Relaxed point defects in Ba3GeTe5 (I4/mcm)

Each is one defect in a periodic cell, named by the atoms that it adds and removes. Nearby atoms may have rearranged, and its site needn't be the most stable one. Unless it was free, the lattice is the bulk crystal's, which may come from another functional.

One Ge vacancy (Ba24Ge7Te40), relaxed in r2SCAN+rVV10:
71
Lattice="-9.1738 -9.1738 0 9.1738 -9.1738 0 0 -18.3477 15.7781" pbc="T T T"
Te 0.012 -18.357 0.049
Te 4.596 -13.772 0.049
Te -4.596 -13.749 0.049
Ba -6 -10.587 0.038
Te -0.012 -9.165 0.049
Ba -3.174 -7.761 0.038
Ba 1.408 -5.995 0.014
Ba -1.408 -3.179 0.014
Ba 3.103 -10.658 0.087
Ba 6.071 -7.69 0.087
Te -0.993 -14.754 2.278
Te 0.993 -12.768 2.278
Te -7.77 -12.357 2.344
Te 5.992 -10.579 2.332
Te 3.182 -7.769 2.332
Te -1.404 -5.991 2.344
Te 3.132 -16.892 2.455
Te -3.132 -10.629 2.455
Ba 0 -18.27 3.945
Ba -4.51 -13.761 3.945
Ba 4.51 -13.761 3.945
Ba 0 -9.251 3.945
Ge 4.587 -9.174 3.93
Ge 0 -4.587 3.945
Ge 4.587 -18.348 3.959
Te -3.132 -16.892 5.434
Te 3.132 -10.629 5.434
Te -1.404 -21.531 5.545
Te -7.77 -15.164 5.545
Te 3.182 -19.753 5.557
Te 5.992 -16.943 5.557
Te 0.993 -14.754 5.611
Te -0.993 -12.768 5.611
Ba 6.071 -19.832 7.802
Te -0.012 -18.357 7.84
Ba 3.103 -16.864 7.802
Te -4.596 -13.772 7.84
Te 4.596 -13.749 7.84
Te 0.012 -9.165 7.84
Ba -1.408 -24.342 7.875
Ba 1.408 -21.527 7.875
Ba -3.174 -19.76 7.851
Ba -6 -16.935 7.851
Ba -1.447 -15.208 8.011
Ba 1.447 -12.313 8.011
Te -3.191 -26.126 10.17
Te 1.409 -24.344 10.227
Te -1.409 -21.526 10.227
Te -5.965 -19.725 10.242
Te 3.191 -19.743 10.17
Te -3.209 -16.97 10.242
Te 7.75 -21.511 10.268
Te 1.424 -15.185 10.268
Ba 0 -27.509 11.834
Ba -4.574 -22.935 11.834
Ge 0 -22.935 11.834
Ba 4.574 -22.935 11.834
Ba 0 -18.361 11.834
Ge 4.587 -18.348 11.779
Ge 0 -13.761 11.834
Ge 4.587 -27.521 11.888
Te 1.424 -30.684 13.399
Te -3.209 -28.899 13.425
Te -5.965 -26.144 13.425
Te 7.75 -24.359 13.399
Te -1.409 -24.344 13.44
Te 1.409 -21.526 13.44
Te 3.191 -26.126 13.497
Te -3.191 -19.743 13.497
Ba 1.447 -33.556 15.656
Ba -1.447 -30.661 15.656
